Relaxed structures: Mn3Cd on amorphous SiO2

The learned potential PET-MAD made the oxide and the electrode by melting and quenching. DFT then relaxed the atoms toward forces of 0.1 eV/Å.

A periodic stack of oxide and electrode (Cd21Mn63O68Si34), relaxed in r2SCAN:
186
Lattice="10.5 0 0 0 10.5 0 0 0 26.9969" pbc="T T T"
O 4.975 5.293 0.234
Si 3.208 8.429 0.36
Si 4.842 3.737 0.651
O 9.031 3.933 0.708
O 6.362 3.183 0.772
Si 10.427 4.777 0.83
Si 5.544 6.633 0.942
O 1.245 3.877 1.127
O 6.932 9.883 1.067
O 4.293 7.611 1.24
O 2.494 9.487 1.339
Si 7.819 3.181 1.499
O 8.264 1.64 1.663
O 2.133 1.562 1.843
O 3.863 3.633 1.95
Si 2.308 3.145 2.103
O 10.223 5.796 2.07
Si 7.745 0.206 2.194
O 6.413 6.207 2.243
Si 2.285 0.088 2.484
O 8.998 9.791 2.611
O 7.551 3.897 2.938
O 0.985 10.174 3.326
O 3.516 0.176 3.54
O 6.791 0.483 3.466
Si 7.08 5.361 3.455
O 1.964 3.517 3.638
Si 9.998 6.28 3.591
O 10.369 7.832 3.683
Si 10.129 9.405 3.687
O 8.435 6.07 4.013
O 4.534 7.51 4.162
O 5.904 5.224 4.586
O 0.56 5.543 4.573
O 10.267 1.891 4.747
Si 1.8 4.556 4.861
Si 6.508 0.382 5.048
Si 4.623 6.108 5.043
Si 3.632 0.444 5.133
O 3.223 5.309 5.118
O 9.644 9.85 5.174
O 5.097 1.136 5.373
O 6.272 9.292 5.396
Si 4.899 8.433 5.485
Si 9.408 0.852 5.722
O 2.353 1.246 5.686
O 7.795 1.031 5.844
Si 0.968 2.058 5.897
O 3.701 9.469 5.854
O 1.366 3.61 6.125
O 4.968 7.044 6.406
O 10.453 1.255 6.978
Cd 6.638 3.476 8.674
Cd 0.34 5.42 8.71
Cd 4.113 9.948 8.694
Cd 3.924 4.167 8.763
Cd 5.06 7.01 8.828
Cd 7.114 0.583 8.987
Cd 0.024 0.92 9.481
Cd 0.845 8.444 9.614
Cd 8.185 7.71 9.706
Mn 3.82 1.747 10.192
Mn 2.5 6.335 10.167
Mn 8.657 4.813 10.382
Mn 6.399 5.242 10.642
Mn 8.271 2.645 10.66
Mn 0.016 3.486 10.686
Mn 2.061 4.088 10.656
Mn 3.553 8.208 10.816
Mn 5.603 9.985 10.899
Mn 2.777 10.19 11.069
Mn 6.072 2.029 11.182
Mn 4.243 5.666 11.159
Mn 8.471 10.457 11.24
Mn 0.132 5.974 11.3
Mn 5.893 7.346 11.326
Mn 2.011 1.923 11.365
Mn 4.443 3.413 11.512
Mn 0.62 10.106 11.9
Mn 10.116 1.595 12.005
Mn 9.845 8.215 12.019
Mn 8.199 6.336 12.088
Mn 1.732 7.764 12.13
Mn 7.517 8.652 12.157
Mn 2.255 5.486 12.418
Mn 4.133 0.88 12.476
Mn 9.153 4.098 12.575
Mn 6.78 4.318 12.583
Mn 6.519 0.376 12.787
Mn 7.882 2.011 12.778
Mn 5.06 9.014 12.792
Mn 0.873 3.658 12.969
Mn 3.962 7.093 13.019
Mn 2.993 3.063 13.265
Mn 0.096 6.246 13.447
Mn 2.944 9.451 13.373
Mn 8.988 10.265 13.441
Mn 1.565 1.007 13.485
Mn 4.45 4.83 13.51
Mn 6.232 6.706 13.531
Mn 5.587 2.584 13.642
Mn 8.81 7.785 14.046
Mn 0.518 8.936 14.001
Mn 9.868 2.021 14.165
Mn 8.288 5.519 14.338
Mn 6.817 8.977 14.331
Mn 2.222 7.298 14.404
Mn 5.361 0.294 14.719
Mn 7.857 3.112 14.725
Mn 2.072 5.093 14.674
Mn 3.544 1.412 14.878
Mn 10.184 4.26 14.881
Mn 6.119 4.673 14.993
Mn 7.782 0.775 15.052
Mn 1.383 2.663 15.14
Mn 4.647 8.393 15.167
Mn 0.017 0.254 15.299
Mn 4.451 6.235 15.305
Mn 3.826 3.583 15.382
Mn 2.425 10.047 15.352
Mn 6.969 7.057 15.615
Mn 8.919 9.266 15.743
Mn 5.926 2.29 15.84
Cd 10.324 6.684 16.11
Mn 6.791 9.689 16.405
Cd 9.702 2.438 16.926
Cd 8.038 4.772 17.024
Cd 2.661 7.086 17.116
Cd 1.738 4.324 17.252
Cd 0.677 9.126 17.278
Cd 4.404 10.471 17.29
Cd 1.93 1.339 17.37
Cd 5.089 4.629 17.546
Cd 5.36 7.663 17.775
Cd 7.35 1.278 17.98
Cd 8.237 7.898 17.963
O 10.07 7.718 19.796
O 0.56 2.26 20.373
O 0.056 5.037 20.516
O 1.264 10.037 20.712
Si 0.224 8.774 20.938
Si 10.054 6.505 20.966
Si 10.459 3.553 21.196
Si 1.201 1.082 21.332
O 8.92 3.24 21.49
O 9.389 9.415 21.589
O 8.6 6.374 21.681
O 2.55 1.817 21.915
O 0.601 7.444 21.869
O 6.376 3.131 22.149
O 3.448 7.163 22.235
O 8.008 0.894 22.398
Si 7.86 2.486 22.424
O 6.251 7.548 22.358
O 0.183 0.927 22.602
O 0.807 3.643 22.592
O 3.223 4.524 22.622
Si 9.332 0.042 22.735
Si 2.338 3.166 22.856
Si 7.554 6.714 22.877
Si 4.792 7.662 23.06
Si 3.177 5.971 23.372
O 6.933 5.394 23.548
Si 6.508 3.864 23.635
O 4.615 9.157 23.631
O 7.876 3.013 23.994
O 8.316 7.511 24.049
O 4.525 6.479 24.202
O 9.333 9.92 24.204
O 2.699 2.706 24.363
O 1.936 5.996 24.417
O 5.227 3.559 24.531
O 4.618 0.966 24.823
Si 9.272 8.476 24.913
Si 4.862 9.897 25.043
Si 4.142 2.477 25.055
O 0.234 7.843 25.059
O 6.388 9.655 25.513
Si 1.159 6.678 25.675
O 3.881 9.287 26.167
O 8.678 8.739 26.394
O 0.236 5.59 26.457
O 4.017 2.812 26.617
O 2.173 7.359 26.735
Si 7.123 8.941 26.763
O 6.526 7.456 26.967

A periodic stack of oxide and electrode (Cd21Mn63O68Si34), relaxed in r2SCAN:
186
Lattice="10.5 0 0 0 10.5 0 0 0 27.7657" pbc="T T T"
O 4.576 1.96 0.059
O 7.528 8.838 0.679
Si 8.916 8.002 0.804
O 2.487 0.732 1.037
Si 6.042 9.355 0.996
O 9.889 9.101 1.435
Si 5.128 1.787 1.564
O 5.901 0.369 1.657
O 9.138 6.666 1.727
O 5.544 8.201 1.988
O 5.752 3.216 2.122
O 0.314 0.794 2.216
O 1.281 6.476 2.309
O 3.462 4.83 2.389
Si 1.896 1.137 2.531
O 3.815 2.065 2.613
Si 9.845 10.125 2.661
Si 10.245 6.096 2.791
Si 4.367 3.616 2.966
O 10.191 4.484 2.962
O 8.38 0.22 3.134
Si 2.644 6.072 3.106
O 1.478 2.579 3.249
O 3.686 7.269 3.381
Si 5.207 7.807 3.49
O 2.448 0.016 3.598
Si 0.133 3.239 3.914
O 10.413 9.366 3.97
O 9.256 2.417 4.19
O 6.195 6.723 4.232
O 9.891 6.701 4.247
O 5.399 9.161 4.369
Si 8.287 1.147 4.491
O 4.574 3.885 4.519
O 2.129 5.66 4.56
O 6.734 1.548 4.882
Si 2.722 -0.001 5.199
O 3.852 1.196 5.345
O 0.681 3.66 5.396
Si 10.32 9.786 5.527
O 9.026 0.287 5.69
Si 6.528 6.571 5.846
Si 9.737 6.841 5.846
O 1.229 0.039 5.899
Si 5.399 1.419 5.872
Si 1.574 4.923 5.869
O 3.449 9.221 5.944
Si 5.083 9.157 5.976
Si 4.554 4.167 6.125
O 8.141 6.478 6.146
O 10.039 8.385 6.314
O 5.664 5.312 6.395
O 0.44 5.929 6.547
O 3.006 4.496 6.604
O 5.84 7.868 6.578
O 5.685 0.013 6.662
O 5.212 2.789 6.742
Cd 8.609 1.118 8.768
Cd 10.339 9.231 9.199
Cd 0.393 2.926 9.39
Cd 6.457 3.07 9.402
Cd 5.909 10.238 9.394
Cd 3.172 1.917 9.518
Cd 1.644 6.242 9.483
Cd 8.06 6.099 9.81
Cd 4.742 7.677 9.802
Mn 1.34 0.484 10.807
Mn 2.017 8.586 10.752
Mn 8.152 9.575 10.798
Mn 5.788 5.284 10.912
Mn 2.197 4.117 11.029
Mn 10.135 7.258 11.048
Mn 8.736 3.401 11.104
Mn 3.8 10.17 11.124
Mn 9.736 1.04 11.21
Mn 7.458 1.052 11.247
Mn 4.404 3.532 11.259
Mn 10.29 5.207 11.312
Mn 5.118 1.43 11.423
Mn 3.525 5.886 11.5
Mn 10.335 9.266 12.023
Mn 0.58 2.998 12.098
Mn 6.789 3.3 12.057
Mn 8.152 7.885 12.115
Mn 3.946 8.31 12.288
Mn 2.702 1.706 12.424
Mn 5.802 7.074 12.381
Mn 6.203 9.476 12.362
Mn 7.694 5.588 12.618
Mn 1.551 7.482 12.554
Mn 2.141 9.952 12.684
Mn 5.236 4.835 12.987
Mn 0.43 0.839 13.075
Mn 1.177 5.253 13.143
Mn 8.845 2.135 13.188
Mn 6.591 1.157 13.275
Mn 2.974 3.93 13.27
Mn 9.303 4.292 13.374
Mn 8.587 10.166 13.381
Mn 4.747 2.512 13.481
Mn 9.88 6.809 13.512
Mn 4.315 0.152 13.6
Mn 3.448 6.286 13.785
Mn 6.993 3.564 14.232
Mn 7.647 7.88 14.154
Mn 0.236 9.018 14.244
Mn 0.882 2.843 14.285
Mn 5.173 8.132 14.387
Mn 2.901 8.629 14.351
Mn 5.974 6.01 14.7
Mn 6.431 9.911 14.783
Mn 1.949 0.377 14.881
Mn 3.012 2.199 15.025
Mn 8.22 5.664 14.972
Mn 1.387 6.984 14.965
Mn 10.093 0.941 15.167
Mn 7.765 1.431 15.24
Mn 4.648 4.193 15.232
Mn 0.107 5.019 15.231
Mn 2.434 4.789 15.34
Mn 5.436 1.678 15.408
Mn 9.193 3.228 15.502
Mn 9.676 7.459 15.696
Mn 8.556 9.638 15.684
Mn 4.14 9.982 15.808
Mn 3.764 7.011 15.89
Mn 1.906 8.851 16.298
Mn 0.199 9.939 16.563
Cd 6.629 7.698 16.74
Mn 4.122 2.667 16.848
Cd 1.048 3.02 17.011
Cd 6.846 3.563 16.958
Cd 6.306 0.133 17.449
Cd 1.39 6.411 17.547
Cd 9.144 5.297 17.568
Cd 2.441 0.615 17.732
Cd 9.089 1.352 17.689
Cd 4.442 5.268 17.763
Cd 9.145 8.3 18.116
Cd 4.064 8.447 18.093
Cd 3.631 2.887 19.368
O 8.872 9.251 20.304
O 1.287 8.442 20.837
O 6.865 7.684 21.129
Si 10.352 9.139 21.137
O 0.211 0.202 21.308
O 4.094 8.214 21.295
O 2.501 6.213 21.514
Si 8.024 8.711 21.641
Si 2.524 7.822 21.689
O 5.068 5.785 21.782
Si 5.425 7.381 21.843
O 0.805 2.561 22.207
O 9.506 8.343 22.338
O 3.077 3.892 22.421
Si 3.609 5.415 22.405
Si 0.309 1.085 22.63
O 7.272 9.655 22.751
Si 1.638 3.591 23.135
O 2.301 8.14 23.276
O 5.635 7.792 23.403
O 0.781 4.939 23.473
O 9.467 1.026 23.601
O 1.213 0.322 23.791
O 3.623 5.998 23.931
Si 6.536 8.974 24.054
O 1.932 2.881 24.547
Si 2.822 7.274 24.564
Si 10.407 0.363 24.809
O 9.663 6.615 24.784
Si 0.426 5.603 24.932
O 5.539 9.935 24.901
O 7.655 8.325 25.027
O 10.005 9.398 25.338
O 1.625 6.59 25.417
Si 9.166 7.996 25.507
O 3.636 8.234 25.568
O 0.096 1.523 25.942
Si 1.054 2.859 25.909
O 0.28 4.309 25.953
Si 4.397 9.586 26.025
O 3.32 0.288 26.272
O 2.142 2.638 27.075
O 9.271 7.596 27.063
O 5.154 9.326 27.425
Si 3.092 1.383 27.459
